Relaxed point defects in Ti3Lu4O12 (P-1)

Each is one defect in a periodic cell, named by the atoms that it adds and removes. Nearby atoms may have rearranged, and its site needn't be the most stable one. Unless it was free, the lattice is the bulk crystal's, which may come from another functional.

One interstitial Ti atom (Lu20O60Ti16, charge +3, atomic moments summing to 0.9 μB), loosely relaxed in r2SCAN:
96
Lattice="-0.1399 -7.5922 5.9006 7.8811 -4.9863 -5.8642 10.9544 -1.1619 5.8437" pbc="T T T"
O 8.496 -5.173 -3.27
Ti 10.247 -5.731 -2.866
O 12.143 -5.954 -2.57
O 6.187 -6.008 -2.533
O 9.989 -7.557 -2.32
O 8.194 -9.431 -1.781
Lu 13.656 -5.132 -1.167
Lu 7.608 -5.137 -1.12
O 9.82 -5.119 -0.998
Ti 2.314 -2.079 -0.557
O 11.303 -8.823 -0.469
Ti 9.287 -8.254 -0.537
O 7.644 -7.269 -0.463
O 13.677 -7.265 -0.549
O 4.372 -2.517 -0.361
O 9.296 -9.921 0.401
O 2.346 -3.714 0.357
O 6.949 -11.525 0.527
O 12.052 -5.178 0.463
Ti 4.385 -4.253 0.512
Ti 11.282 -10.478 0.563
O 6.069 -5.209 0.562
Ti 10.42 -4.228 0.572
O 8.308 -3.402 0.596
O 9.813 -7.34 1.068
Lu 12.047 -7.314 1.123
O 15.74 -7.341 1.086
Lu 17.986 -7.217 1.134
O 3.763 -7.458 1.179
Lu 5.991 -7.386 1.186
O 2.713 -1.192 1.158
O 11.492 -3.038 1.743
Ti 7.513 -1.841 1.687
O 6.41 -9.4 1.833
O 12.427 -9.328 1.758
O 5.802 -2.832 1.813
Lu 8.288 -10.613 2.142
Lu 13.354 -4.26 2.145
Lu 14.226 -10.505 2.153
O 3.761 -4.722 2.229
Lu 7.391 -4.577 2.219
Lu 1.418 -4.319 2.19
O 10.587 -11.177 2.264
O 9.661 -4.945 2.291
O 15.674 -4.767 2.314
O 7.522 -6.669 2.602
O 13.511 -6.418 2.55
Ti 15.288 -6.978 2.91
Ti 9.408 -6.892 2.92
Ti 3.32 -7.192 3.047
O 11.201 -7.328 3.288
O 9.072 -8.878 3.445
O 5.176 -7.423 3.414
O 8.106 -2.653 3.372
O 2.976 -8.981 3.537
O 14.986 -8.787 3.488
Lu 10.431 -3.155 3.644
Lu 11.379 -9.532 3.662
Lu 17.357 -9.349 3.713
Lu 4.509 -3.209 3.656
Lu 5.366 -9.612 3.764
O 12.231 -4.373 4.028
O 7.288 -10.672 4.107
O 13.22 -10.692 4.059
O 6.301 -4.492 4.071
Lu 12.632 -6.42 4.695
Lu 0.707 -6.48 4.751
Lu 6.687 -6.531 4.771
O 8.953 -6.395 4.76
O 14.88 -6.387 4.824
O 15.761 -12.663 4.872
O 2.932 -6.584 4.888
Ti 8.439 -9.499 5.107
Ti 14.276 -9.536 5.344
Ti 7.393 -3.309 5.286
O 11.687 -2.209 5.308
O 10.266 -10.142 5.415
O 16.244 -10.028 5.443
O 12.634 -8.55 5.362
O 9.371 -3.768 5.398
O 6.7 -8.677 5.606
O 14.231 -11.178 6.29
O 7.421 -4.942 6.269
O 5.086 -6.485 6.378
O 11.046 -6.446 6.386
Ti 9.443 -5.428 6.404
Ti 16.266 -11.707 6.539
O 8.875 -8.492 6.873
Lu 11.102 -8.571 7.019
Lu 4.704 -8.499 7.037
O 10.507 -4.267 7.613
O 8.682 -6.03 8.246
O 6.579 -7.804 8.379
O 12.548 -7.664 8.461
Ti 8.52 -7.756 9.008
O 10.191 -8.533 9.182

O in place of one Lu atom (Lu19O61Ti15, charge +1), loosely relaxed in r2SCAN:
95
Lattice="-0.1399 -7.5922 5.9006 7.8811 -4.9863 -5.8642 10.9544 -1.1619 5.8437" pbc="T T T"
O 8.638 -5.557 -3.275
Ti 10.423 -5.33 -3.015
O 12.146 -6.093 -2.619
O 6.178 -6.025 -2.529
O 10.092 -7.856 -2.123
O 8.125 -9.512 -1.718
Lu 7.777 -5.231 -1.253
Lu 13.547 -5.124 -1.227
O 9.99 -5.039 -1.115
Ti 9.304 -8.382 -0.459
O 7.679 -7.296 -0.493
O 13.642 -7.23 -0.517
O 4.47 -2.635 -0.453
Ti 2.433 -1.99 -0.544
O 11.44 -8.877 -0.295
O 8.201 -3.535 0.182
O 9.378 -10.041 0.463
O 6.085 -5.252 0.475
O 12.064 -5.171 0.517
O 2.429 -3.648 0.487
Ti 11.285 -10.547 0.602
Ti 4.422 -4.279 0.552
Ti 10.471 -4.17 0.552
O 2.982 -0.94 0.958
O 3.825 -7.412 1.087
O 9.809 -7.358 1.118
O 15.733 -7.305 1.117
Lu 6.108 -7.3 1.153
Lu 12.05 -7.273 1.198
Lu 18.024 -7.222 1.169
O 12.43 -9.318 1.835
O 5.502 -3.111 1.777
O 6.704 -9.46 1.892
Lu 7.391 -4.235 2.106
Lu 14.243 -10.577 2.163
O 9.639 -4.701 2.168
O 15.686 -4.636 2.198
Lu 13.383 -4.179 2.172
O 3.722 -4.98 2.343
Lu 1.36 -4.311 2.252
O 10.745 -11.197 2.414
O 7.632 -10.36 2.418
O 7.558 -6.438 2.551
O 13.547 -6.376 2.574
Ti 9.328 -7.013 2.994
Ti 15.288 -7.028 2.97
Ti 3.367 -6.832 2.96
O 5.221 -7.346 3.255
O 11.198 -7.217 3.312
O 8.128 -2.517 3.476
O 3.02 -8.911 3.6
O 15.024 -8.85 3.554
O 7.193 -10.72 3.691
Lu 5.205 -9.479 3.696
Lu 17.326 -9.46 3.724
Lu 11.302 -9.449 3.721
O 9.067 -8.729 3.675
Lu 4.459 -3.256 3.702
Lu 10.448 -3.15 3.665
O 13.142 -10.652 4.047
O 6.356 -4.396 4.049
O 12.283 -4.344 4.061
Lu 6.664 -6.43 4.696
Lu 12.629 -6.346 4.743
O 15.617 -12.703 4.764
Lu 0.68 -6.51 4.829
O 2.993 -6.42 4.76
O 14.865 -6.401 4.812
O 8.909 -6.328 4.789
O 6.627 -8.635 5.289
Ti 7.399 -3.231 5.289
Ti 14.248 -9.479 5.367
Ti 8.352 -9.43 5.384
O 12.622 -8.506 5.377
O 9.386 -3.75 5.446
O 11.736 -2.22 5.361
O 10.298 -10.061 5.51
O 16.345 -10.105 5.574
O 17.751 -12.797 6.198
O 14.14 -11.153 6.215
Ti 16.226 -11.845 6.344
O 7.378 -4.889 6.285
O 5.098 -6.516 6.362
O 11.026 -6.43 6.384
Ti 9.382 -5.44 6.46
O 8.77 -8.546 6.942
Lu 5.044 -8.665 7.012
Lu 11.034 -8.542 7.066
O 11.435 -10.571 7.676
O 10.459 -4.303 7.669
O 8.632 -6.145 8.222
O 6.482 -7.777 8.404
O 12.494 -7.678 8.448
Ti 8.299 -8.187 8.862
O 10.134 -8.534 9.19

O in place of one Lu atom (Lu19O61Ti15, charge +3), loosely relaxed in r2SCAN:
95
Lattice="-0.1399 -7.5922 5.9006 7.8811 -4.9863 -5.8642 10.9544 -1.1619 5.8437" pbc="T T T"
O 8.541 -5.295 -3.299
Ti 10.289 -5.837 -2.986
O 10.134 -7.64 -2.574
O 6.173 -6.088 -2.572
O 12.161 -5.937 -2.563
O 8.395 -9.319 -1.601
Lu 7.603 -5.095 -1.235
Lu 13.582 -5.134 -1.156
O 9.758 -5.735 -0.956
Ti 9.331 -7.715 -0.659
Ti 2.429 -1.982 -0.561
O 11.198 -8.811 -0.456
O 7.56 -7.22 -0.49
O 13.633 -7.246 -0.518
O 4.403 -2.497 -0.406
O 8.458 -3.727 0.347
Ti 11.391 -10.465 0.419
O 2.39 -3.616 0.432
O 6.051 -5.192 0.5
O 12.008 -5.19 0.459
Ti 4.426 -4.215 0.594
Ti 10.396 -4.219 0.619
O 9.268 -10.266 0.831
O 3.755 -7.437 1.112
O 9.768 -7.444 1.135
O 15.731 -7.265 1.075
O 2.939 -0.981 1.059
Lu 6.032 -7.317 1.185
Lu 12.052 -7.308 1.16
Lu 17.994 -7.251 1.165
O 6.309 -9.4 1.775
O 12.36 -9.352 1.796
O 5.553 -3.037 1.78
O 11.464 -3.048 1.753
O 9.222 -10.69 2.115
Lu 7.387 -4.259 2.142
Lu 14.265 -10.505 2.206
Lu 1.409 -4.368 2.189
Lu 13.332 -4.199 2.154
O 3.72 -4.92 2.277
O 10.529 -11.184 2.391
O 9.68 -4.865 2.361
O 15.637 -4.802 2.391
O 13.499 -6.382 2.54
O 7.533 -6.455 2.561
Ti 3.362 -7.044 2.901
Ti 15.311 -6.752 2.94
Ti 9.356 -6.836 2.979
O 5.184 -7.309 3.345
O 11.204 -7.193 3.282
O 3.005 -8.885 3.514
O 14.959 -8.803 3.53
O 8.159 -2.51 3.471
Lu 11.338 -9.364 3.74
Lu 17.331 -9.443 3.71
O 9.089 -8.672 3.724
Lu 4.514 -3.239 3.669
Lu 10.445 -3.141 3.71
Lu 5.396 -9.517 3.762
O 7.207 -10.654 4.079
O 13.145 -10.654 4.098
O 6.339 -4.399 4.071
O 12.299 -4.288 4.067
Lu 0.667 -6.461 4.667
Lu 6.698 -6.44 4.708
Lu 12.646 -6.328 4.712
O 2.899 -6.409 4.805
O 8.936 -6.335 4.799
O 14.881 -6.317 4.783
O 16.144 -12.749 4.948
Ti 8.256 -9.617 5.182
Ti 14.251 -9.483 5.227
O 12.615 -8.476 5.348
Ti 7.421 -3.244 5.327
O 10.305 -10.273 5.379
O 16.201 -9.998 5.437
O 6.67 -8.556 5.42
O 11.733 -2.122 5.379
O 9.394 -3.76 5.461
O 17.371 -12.861 5.795
O 14.255 -11.221 6.258
O 7.398 -4.897 6.294
O 5.093 -6.478 6.379
O 11.041 -6.451 6.374
Ti 9.426 -5.448 6.494
Ti 16.15 -11.561 6.606
O 8.811 -8.679 6.922
Lu 11.054 -8.593 6.996
Lu 5.057 -8.603 7.075
O 10.512 -4.288 7.665
O 8.708 -6.151 8.186
O 12.485 -7.691 8.439
Ti 8.389 -8.285 8.642
O 6.574 -7.714 8.591
O 10.199 -8.54 9.121

O in place of one Lu atom (Lu19O61Ti15, charge -1), loosely relaxed in r2SCAN:
95
Lattice="-0.1399 -7.5922 5.9006 7.8811 -4.9863 -5.8642 10.9544 -1.1619 5.8437" pbc="T T T"
O 8.613 -5.481 -3.285
Ti 10.404 -5.4 -3.014
O 12.178 -6.079 -2.579
O 6.181 -6.027 -2.536
O 10.029 -7.671 -2.234
O 8.209 -9.461 -1.647
Lu 7.732 -5.13 -1.266
Lu 13.65 -5.146 -1.211
O 9.994 -4.994 -1.141
Ti 9.302 -8.169 -0.568
O 7.63 -7.251 -0.493
O 13.639 -7.267 -0.512
Ti 2.424 -2.037 -0.518
O 11.289 -8.9 -0.373
O 4.406 -2.618 -0.437
O 2.35 -3.669 0.45
O 6.81 -11.605 0.465
O 6.051 -5.214 0.49
O 12.067 -5.17 0.492
Ti 10.443 -4.196 0.534
O 8.432 -3.704 0.472
Ti 11.373 -10.57 0.596
Ti 4.402 -4.287 0.579
O 9.317 -9.81 0.739
O 9.86 -7.103 0.935
O 2.955 -1.051 1.017
Lu 12.06 -7.323 1.126
O 15.743 -7.348 1.084
O 3.737 -7.43 1.154
Lu 5.994 -7.347 1.168
Lu 18.025 -7.221 1.177
O 6.092 -9.368 1.777
O 12.476 -9.321 1.795
O 5.532 -3.08 1.793
O 8.518 -9.63 1.967
Lu 14.266 -10.533 2.172
Lu 7.31 -4.278 2.195
Lu 13.359 -4.244 2.168
O 10.829 -11.275 2.345
O 3.676 -4.905 2.307
Lu 1.389 -4.347 2.263
O 9.718 -4.855 2.36
O 15.614 -4.885 2.364
O 7.53 -6.488 2.529
O 13.478 -6.428 2.563
Ti 9.41 -6.714 2.833
Ti 15.296 -6.879 2.92
O 9.224 -8.861 2.976
Ti 3.304 -7.078 2.988
O 11.166 -7.288 3.288
O 5.155 -7.312 3.373
O 2.996 -8.911 3.548
O 14.989 -8.805 3.48
O 8.125 -2.634 3.577
Lu 5.409 -9.593 3.741
Lu 11.376 -9.492 3.669
Lu 17.312 -9.393 3.721
Lu 4.411 -3.254 3.692
Lu 10.444 -3.125 3.688
O 12.27 -4.353 4.046
O 13.195 -10.679 4.087
O 6.279 -4.451 4.109
O 7.252 -10.671 4.16
Lu 6.718 -6.495 4.7
O 8.962 -6.483 4.724
Lu 12.619 -6.393 4.719
O 15.701 -12.666 4.756
O 14.836 -6.411 4.823
Lu 0.595 -6.503 4.882
O 2.827 -6.448 4.909
Ti 14.266 -9.54 5.318
Ti 7.399 -3.26 5.269
O 10.186 -10.028 5.385
O 16.193 -10.033 5.397
Ti 8.241 -9.685 5.416
O 6.649 -8.583 5.401
O 12.599 -8.537 5.364
O 9.447 -3.826 5.45
O 11.727 -2.222 5.371
O 14.218 -11.187 6.301
O 5.118 -6.503 6.34
O 7.461 -4.981 6.267
O 11.039 -6.459 6.38
Ti 9.42 -5.454 6.419
Ti 16.241 -11.755 6.532
Lu 5.033 -8.653 7.042
O 8.738 -8.672 7.026
Lu 10.978 -8.557 7.039
O 11.346 -10.606 7.619
O 10.466 -4.334 7.669
O 8.683 -6.179 8.258
O 6.488 -7.747 8.413
O 12.465 -7.694 8.481
Ti 8.336 -8.029 8.848
O 10.153 -8.537 9.225

O in place of one Lu atom (Lu19O61Ti15, charge -3), loosely relaxed in r2SCAN:
95
Lattice="-0.1399 -7.5922 5.9006 7.8811 -4.9863 -5.8642 10.9544 -1.1619 5.8437" pbc="T T T"
O 8.643 -5.203 -3.528
Ti 10.303 -5.646 -2.897
O 6.134 -6.072 -2.702
O 12.248 -6.003 -2.65
O 10.141 -7.549 -2.416
O 8.268 -9.399 -1.801
Lu 13.625 -5.108 -1.189
O 10.195 -4.899 -1.216
O 8.116 -6.82 -1.049
Ti 9.379 -8.214 -0.553
O 13.609 -7.242 -0.552
O 11.292 -8.826 -0.456
Ti 2.442 -1.994 -0.513
O 4.421 -2.551 -0.437
O 7.503 -7.723 -0.072
Ti 10.381 -4.106 0.449
O 2.387 -3.65 0.396
O 6.914 -11.509 0.51
O 9.282 -9.927 0.466
O 12.077 -5.16 0.524
O 8.553 -3.522 0.53
Ti 11.276 -10.498 0.605
Ti 4.454 -4.241 0.62
O 5.932 -5.311 0.662
O 15.721 -7.193 0.966
O 2.962 -1.037 1.005
O 9.841 -7.256 1.054
Lu 12.051 -7.269 1.136
Lu 17.996 -7.205 1.121
O 3.691 -7.452 1.172
Lu 5.882 -7.355 1.317
O 5.585 -3.034 1.732
O 6.355 -9.419 1.834
O 12.414 -9.3 1.774
Lu 7.359 -4.352 2.054
Lu 13.308 -4.237 2.141
Lu 8.241 -10.626 2.237
Lu 14.274 -10.469 2.212
Lu 1.429 -4.312 2.188
O 10.608 -11.128 2.3
O 3.678 -4.84 2.308
O 9.665 -4.915 2.423
O 15.635 -4.807 2.371
O 13.499 -6.423 2.548
O 7.506 -6.531 2.602
Ti 9.366 -6.753 2.941
Ti 3.267 -7.101 3.036
Ti 15.387 -6.661 2.968
O 11.17 -7.263 3.304
O 5.133 -7.345 3.416
O 8.123 -2.514 3.444
O 2.973 -8.922 3.532
O 9.035 -8.894 3.521
O 14.953 -8.818 3.604
Lu 4.502 -3.194 3.645
Lu 11.288 -9.445 3.659
Lu 17.388 -9.299 3.739
Lu 10.461 -3.144 3.671
Lu 5.418 -9.578 3.778
O 6.343 -4.399 4.01
O 12.252 -4.359 4.035
O 13.13 -10.656 4.094
O 7.238 -10.694 4.171
Lu 6.679 -6.41 4.734
Lu 12.652 -6.376 4.683
O 15.735 -12.657 4.799
O 2.883 -6.491 4.841
Lu 0.645 -6.439 4.776
O 8.921 -6.373 4.811
O 14.882 -6.306 4.774
Ti 8.269 -9.589 5.242
Ti 14.22 -9.49 5.278
Ti 7.414 -3.205 5.308
O 11.738 -2.18 5.302
O 6.661 -8.539 5.395
O 12.604 -8.487 5.369
O 9.39 -3.758 5.423
O 10.312 -9.998 5.468
O 16.209 -10.048 5.452
O 14.231 -11.186 6.301
O 7.362 -4.851 6.272
Ti 16.207 -11.699 6.394
O 5.067 -6.46 6.367
O 11.054 -6.416 6.377
Ti 9.418 -5.425 6.49
Lu 5.033 -8.579 7.031
O 8.773 -8.522 6.987
Lu 10.986 -8.528 7.047
O 10.55 -4.247 7.622
O 11.352 -10.583 7.659
O 8.695 -5.973 8.191
O 6.529 -7.667 8.425
O 12.473 -7.668 8.456
Ti 8.296 -8.285 8.786
O 10.142 -8.508 9.21

O in place of one Lu atom (Lu19O61Ti15, charge -5), loosely relaxed in r2SCAN:
95
Lattice="-0.1399 -7.5922 5.9006 7.8811 -4.9863 -5.8642 10.9544 -1.1619 5.8437" pbc="T T T"
O 8.667 -5.325 -3.517
Ti 10.386 -5.635 -2.959
O 6.168 -6.107 -2.665
O 12.293 -6.144 -2.681
O 10.031 -7.544 -2.282
O 8.197 -9.488 -1.818
O 7.226 -3.245 -1.765
O 10.52 -4.712 -1.387
Lu 13.609 -5.184 -1.2
Ti 2.502 -2.023 -0.552
Ti 9.243 -8.262 -0.501
O 13.62 -7.328 -0.526
O 4.462 -2.646 -0.493
O 11.313 -8.941 -0.422
O 7.615 -7.474 -0.373
O 8.604 -4.111 0.208
Ti 10.43 -4.16 0.427
O 2.421 -3.659 0.435
O 6.894 -11.638 0.488
Ti 11.296 -10.597 0.54
O 9.198 -9.949 0.45
O 12.09 -5.25 0.546
Ti 4.41 -4.314 0.597
O 5.904 -5.325 0.685
O 15.739 -7.333 1.017
O 9.875 -7.229 0.969
O 3.059 -1.069 0.966
O 3.747 -7.449 1.098
Lu 12.064 -7.379 1.136
Lu 18.004 -7.347 1.121
Lu 6.054 -7.411 1.163
O 7.822 -2.057 1.342
O 6.381 -9.479 1.792
O 12.372 -9.387 1.832
O 5.419 -3.146 1.756
Lu 7.378 -4.188 1.988
Lu 13.315 -4.281 2.138
O 10.574 -11.215 2.201
Lu 8.189 -10.737 2.229
Lu 14.235 -10.476 2.212
Lu 1.408 -4.33 2.205
O 15.63 -4.888 2.318
O 3.62 -4.969 2.379
O 9.73 -4.868 2.406
O 7.574 -6.549 2.493
O 13.498 -6.483 2.538
Ti 3.335 -7.009 2.941
Ti 9.403 -6.664 2.887
Ti 15.402 -6.725 2.933
O 11.142 -7.387 3.285
O 5.17 -7.319 3.296
O 8.972 -9.132 3.547
O 3.036 -8.941 3.502
O 14.92 -8.835 3.615
Lu 5.338 -9.566 3.669
Lu 11.176 -9.593 3.692
Lu 17.342 -9.353 3.735
Lu 4.474 -3.285 3.696
Lu 10.446 -3.185 3.708
O 8.176 -2.616 3.687
O 6.342 -4.459 3.979
O 12.303 -4.396 4.044
O 13.099 -10.715 4.119
Lu 6.747 -6.472 4.637
Lu 0.604 -6.512 4.726
Lu 12.643 -6.435 4.653
O 8.974 -6.341 4.654
O 15.7 -12.712 4.778
O 2.851 -6.539 4.801
O 14.859 -6.367 4.756
O 6.63 -8.577 5.206
Ti 8.131 -9.838 5.257
Ti 14.211 -9.535 5.272
Ti 7.461 -3.321 5.289
O 11.77 -2.226 5.298
O 16.237 -10.11 5.434
O 12.579 -8.56 5.359
O 9.448 -3.914 5.475
O 10.143 -9.961 5.616
Ti 16.191 -11.798 6.316
O 14.231 -11.217 6.301
O 5.072 -6.53 6.311
O 11.181 -6.403 6.343
O 7.398 -5.035 6.253
Ti 9.377 -5.693 6.576
O 9.009 -7.702 6.791
Lu 5.186 -8.694 6.995
Lu 11.021 -8.519 7.021
O 11.384 -10.622 7.651
O 10.491 -4.377 7.674
O 12.463 -7.712 8.442
O 6.471 -7.626 8.437
O 8.582 -5.972 8.377
Ti 8.25 -8.288 8.496
O 10.07 -8.603 9.101

O in place of one Lu atom (Lu19O61Ti15, charge +2, atomic moments summing to 0.9 μB), loosely relaxed in r2SCAN:
95
Lattice="-0.1399 -7.5922 5.9006 7.8811 -4.9863 -5.8642 10.9544 -1.1619 5.8437" pbc="T T T"
O 8.547 -5.33 -3.3
Ti 10.285 -5.841 -3.004
O 10.144 -7.645 -2.568
O 6.16 -6.086 -2.567
O 12.167 -5.934 -2.57
O 8.385 -9.326 -1.604
Lu 7.613 -5.096 -1.243
Lu 13.575 -5.133 -1.154
O 9.771 -5.732 -0.945
Ti 9.341 -7.695 -0.645
Ti 2.436 -1.987 -0.557
O 11.201 -8.815 -0.452
O 7.563 -7.221 -0.493
O 13.627 -7.243 -0.516
O 4.411 -2.512 -0.414
O 8.462 -3.725 0.347
Ti 11.394 -10.464 0.422
O 2.398 -3.619 0.438
O 6.054 -5.193 0.499
O 12.017 -5.189 0.467
Ti 4.43 -4.219 0.595
Ti 10.391 -4.22 0.625
O 9.247 -10.281 0.815
O 2.953 -0.985 1.05
O 9.768 -7.454 1.143
O 3.763 -7.44 1.112
O 15.726 -7.252 1.075
Lu 6.039 -7.316 1.182
Lu 12.042 -7.302 1.175
Lu 17.991 -7.245 1.168
O 6.311 -9.402 1.764
O 12.353 -9.355 1.798
O 5.557 -3.039 1.783
O 11.475 -3.041 1.757
O 9.186 -10.712 2.085
Lu 7.399 -4.269 2.141
Lu 14.262 -10.506 2.208
Lu 1.408 -4.364 2.194
Lu 13.332 -4.197 2.155
O 3.726 -4.924 2.283
O 10.497 -11.178 2.4
O 9.689 -4.854 2.355
O 15.636 -4.798 2.389
O 13.494 -6.377 2.548
O 7.536 -6.463 2.564
Ti 3.369 -7.043 2.901
Ti 15.311 -6.755 2.939
Ti 9.34 -6.885 3.037
O 5.191 -7.309 3.344
O 11.206 -7.196 3.294
O 3.006 -8.882 3.518
O 14.946 -8.799 3.524
O 8.156 -2.505 3.464
Lu 11.328 -9.365 3.74
Lu 17.335 -9.444 3.708
O 9.101 -8.695 3.709
Lu 4.513 -3.234 3.671
Lu 10.446 -3.142 3.703
Lu 5.411 -9.521 3.759
O 7.21 -10.661 4.077
O 13.143 -10.655 4.099
O 6.34 -4.393 4.072
O 12.3 -4.289 4.07
Lu 0.667 -6.465 4.653
Lu 6.699 -6.429 4.714
Lu 12.649 -6.325 4.718
O 2.903 -6.407 4.806
O 8.925 -6.299 4.805
O 14.88 -6.325 4.789
O 16.142 -12.746 4.942
Ti 8.269 -9.625 5.164
Ti 14.248 -9.477 5.223
Ti 7.418 -3.238 5.331
O 10.31 -10.263 5.389
O 16.195 -9.996 5.426
O 6.674 -8.554 5.414
O 12.615 -8.472 5.35
O 11.738 -2.12 5.377
O 9.39 -3.737 5.464
O 17.37 -12.857 5.788
O 14.253 -11.217 6.259
O 7.386 -4.877 6.307
O 5.092 -6.479 6.384
O 11.041 -6.445 6.38
Ti 9.417 -5.441 6.479
Ti 16.15 -11.554 6.602
O 8.808 -8.674 6.918
Lu 11.048 -8.596 6.99
Lu 5.061 -8.611 7.069
O 10.513 -4.281 7.662
O 8.704 -6.145 8.181
O 12.491 -7.694 8.434
Ti 8.388 -8.287 8.635
O 6.575 -7.712 8.591
O 10.2 -8.539 9.116

O in place of one Lu atom (Lu19O61Ti15, charge -2, atomic moments summing to 0.9 μB), loosely relaxed in r2SCAN:
95
Lattice="-0.1399 -7.5922 5.9006 7.8811 -4.9863 -5.8642 10.9544 -1.1619 5.8437" pbc="T T T"
O 8.63 -5.214 -3.505
Ti 10.309 -5.639 -2.902
O 6.155 -6.115 -2.661
O 12.244 -6.01 -2.64
O 10.123 -7.557 -2.38
O 8.215 -9.313 -1.749
Lu 13.642 -5.112 -1.191
O 10.161 -4.928 -1.203
O 8.159 -6.596 -0.857
O 11.315 -8.852 -0.466
Ti 9.469 -8.239 -0.539
O 13.626 -7.248 -0.549
Ti 2.429 -1.998 -0.514
O 4.403 -2.558 -0.444
O 7.567 -7.521 -0.083
O 2.372 -3.659 0.402
O 6.92 -11.509 0.527
O 9.288 -9.898 0.47
O 12.093 -5.159 0.517
Ti 10.391 -4.115 0.451
O 8.561 -3.529 0.531
Ti 11.279 -10.527 0.614
Ti 4.443 -4.243 0.618
O 5.929 -5.316 0.655
O 9.865 -7.242 1.002
O 15.743 -7.211 0.983
O 2.952 -1.054 1.022
Lu 12.08 -7.27 1.137
Lu 18.008 -7.215 1.121
O 3.66 -7.448 1.177
Lu 5.836 -7.351 1.332
O 5.585 -3.045 1.727
O 6.372 -9.4 1.838
O 12.4 -9.315 1.767
Lu 7.36 -4.355 2.053
Lu 13.318 -4.227 2.142
Lu 8.248 -10.632 2.246
Lu 14.24 -10.499 2.187
Lu 1.412 -4.289 2.2
O 10.603 -11.149 2.301
O 3.673 -4.844 2.309
O 9.663 -4.922 2.424
O 15.666 -4.814 2.365
O 13.517 -6.42 2.549
O 7.505 -6.551 2.572
Ti 3.246 -7.097 3.046
Ti 9.359 -6.752 2.964
Ti 15.401 -6.668 2.966
O 11.169 -7.265 3.281
O 5.113 -7.334 3.415
O 2.965 -8.918 3.533
O 9.039 -8.895 3.522
O 8.127 -2.509 3.455
Lu 17.251 -9.389 3.639
O 14.955 -8.849 3.58
Lu 4.518 -3.201 3.635
Lu 11.291 -9.446 3.657
Lu 10.461 -3.141 3.664
Lu 5.418 -9.578 3.779
O 6.349 -4.404 4.008
O 12.258 -4.352 4.035
O 13.133 -10.662 4.094
O 7.24 -10.704 4.169
Lu 6.668 -6.419 4.717
Lu 12.651 -6.368 4.676
O 15.762 -12.611 4.782
Lu 0.621 -6.417 4.771
O 8.916 -6.385 4.788
O 14.885 -6.329 4.774
O 2.856 -6.494 4.853
Ti 8.274 -9.6 5.245
Ti 14.214 -9.492 5.272
O 12.607 -8.487 5.349
Ti 7.421 -3.221 5.304
O 11.733 -2.163 5.299
O 6.659 -8.545 5.387
O 9.389 -3.775 5.412
O 10.32 -10.014 5.461
O 16.262 -9.993 5.478
O 14.262 -11.176 6.3
O 7.361 -4.872 6.265
Ti 16.232 -11.687 6.406
O 5.058 -6.48 6.359
O 11.045 -6.425 6.366
Ti 9.417 -5.437 6.461
Lu 5.027 -8.603 7.027
O 8.778 -8.526 6.973
Lu 10.993 -8.54 7.043
O 10.519 -4.268 7.612
O 11.359 -10.587 7.658
O 8.663 -6.017 8.16
O 6.52 -7.689 8.421
O 12.454 -7.63 8.474
Ti 8.298 -8.283 8.775
O 10.143 -8.504 9.2

O in place of one Lu atom (Lu19O61Ti15, charge -4, atomic moments summing to 0.9 μB), loosely relaxed in r2SCAN:
95
Lattice="-0.1399 -7.5922 5.9006 7.8811 -4.9863 -5.8642 10.9544 -1.1619 5.8437" pbc="T T T"
O 8.63 -5.308 -3.524
Ti 10.314 -5.672 -2.927
O 6.163 -6.124 -2.674
O 12.233 -6.091 -2.644
O 10.011 -7.571 -2.311
O 8.2 -9.496 -1.816
O 7.264 -3.211 -1.774
O 10.262 -4.902 -1.254
Lu 13.67 -5.199 -1.215
Ti 2.471 -2.028 -0.568
Ti 9.234 -8.266 -0.514
O 13.612 -7.322 -0.531
O 4.452 -2.623 -0.475
O 11.305 -8.931 -0.422
O 7.615 -7.466 -0.381
O 8.545 -4.034 0.201
O 2.425 -3.674 0.423
O 6.907 -11.629 0.487
O 9.216 -9.955 0.45
O 12.103 -5.223 0.514
Ti 10.476 -4.183 0.493
Ti 11.273 -10.576 0.563
Ti 4.414 -4.29 0.598
O 5.903 -5.307 0.702
O 15.74 -7.301 0.995
O 9.867 -7.244 0.978
O 2.986 -1.085 0.983
O 3.745 -7.462 1.103
Lu 12.068 -7.367 1.128
Lu 17.993 -7.35 1.111
Lu 6.047 -7.405 1.16
O 8.066 -2.154 1.319
O 6.382 -9.475 1.788
O 12.378 -9.378 1.821
O 5.45 -3.101 1.771
Lu 13.345 -4.268 2.14
Lu 7.335 -4.215 2.051
Lu 8.203 -10.72 2.221
Lu 14.226 -10.52 2.206
Lu 1.404 -4.344 2.192
O 10.567 -11.207 2.27
O 9.715 -4.856 2.34
O 15.65 -4.876 2.332
O 3.632 -4.96 2.379
O 7.563 -6.529 2.497
O 13.509 -6.466 2.525
Ti 3.343 -6.996 2.941
Ti 9.394 -6.694 2.877
Ti 15.41 -6.712 2.933
O 5.18 -7.333 3.307
O 11.159 -7.346 3.275
O 8.986 -9.047 3.536
O 3.034 -8.946 3.511
O 14.918 -8.858 3.603
Lu 5.347 -9.565 3.683
Lu 11.205 -9.537 3.683
Lu 17.337 -9.37 3.731
Lu 4.463 -3.267 3.701
Lu 10.426 -3.189 3.702
O 8.152 -2.607 3.701
O 6.319 -4.47 4.003
O 12.295 -4.394 4.035
O 13.096 -10.737 4.112
O 8.976 -6.321 4.634
O 15.757 -12.671 4.724
Lu 0.622 -6.522 4.721
Lu 6.739 -6.481 4.659
Lu 12.663 -6.426 4.653
O 2.861 -6.533 4.806
O 14.884 -6.356 4.753
Ti 8.158 -9.764 5.226
Ti 14.22 -9.548 5.261
O 6.624 -8.582 5.281
O 12.593 -8.558 5.341
Ti 7.459 -3.321 5.301
O 11.746 -2.234 5.286
O 16.241 -10.092 5.442
O 9.437 -3.918 5.465
O 10.193 -10.029 5.571
Ti 16.221 -11.782 6.317
O 14.256 -11.246 6.283
O 5.051 -6.52 6.329
O 11.184 -6.413 6.325
O 7.407 -5.043 6.272
Ti 9.385 -5.704 6.557
O 9.015 -7.697 6.762
Lu 5.062 -8.662 6.997
Lu 11.032 -8.533 6.992
O 11.398 -10.624 7.655
O 10.469 -4.399 7.663
O 6.481 -7.714 8.397
O 12.47 -7.72 8.429
O 8.583 -6.042 8.396
Ti 8.308 -8.224 8.527
O 10.097 -8.608 9.09
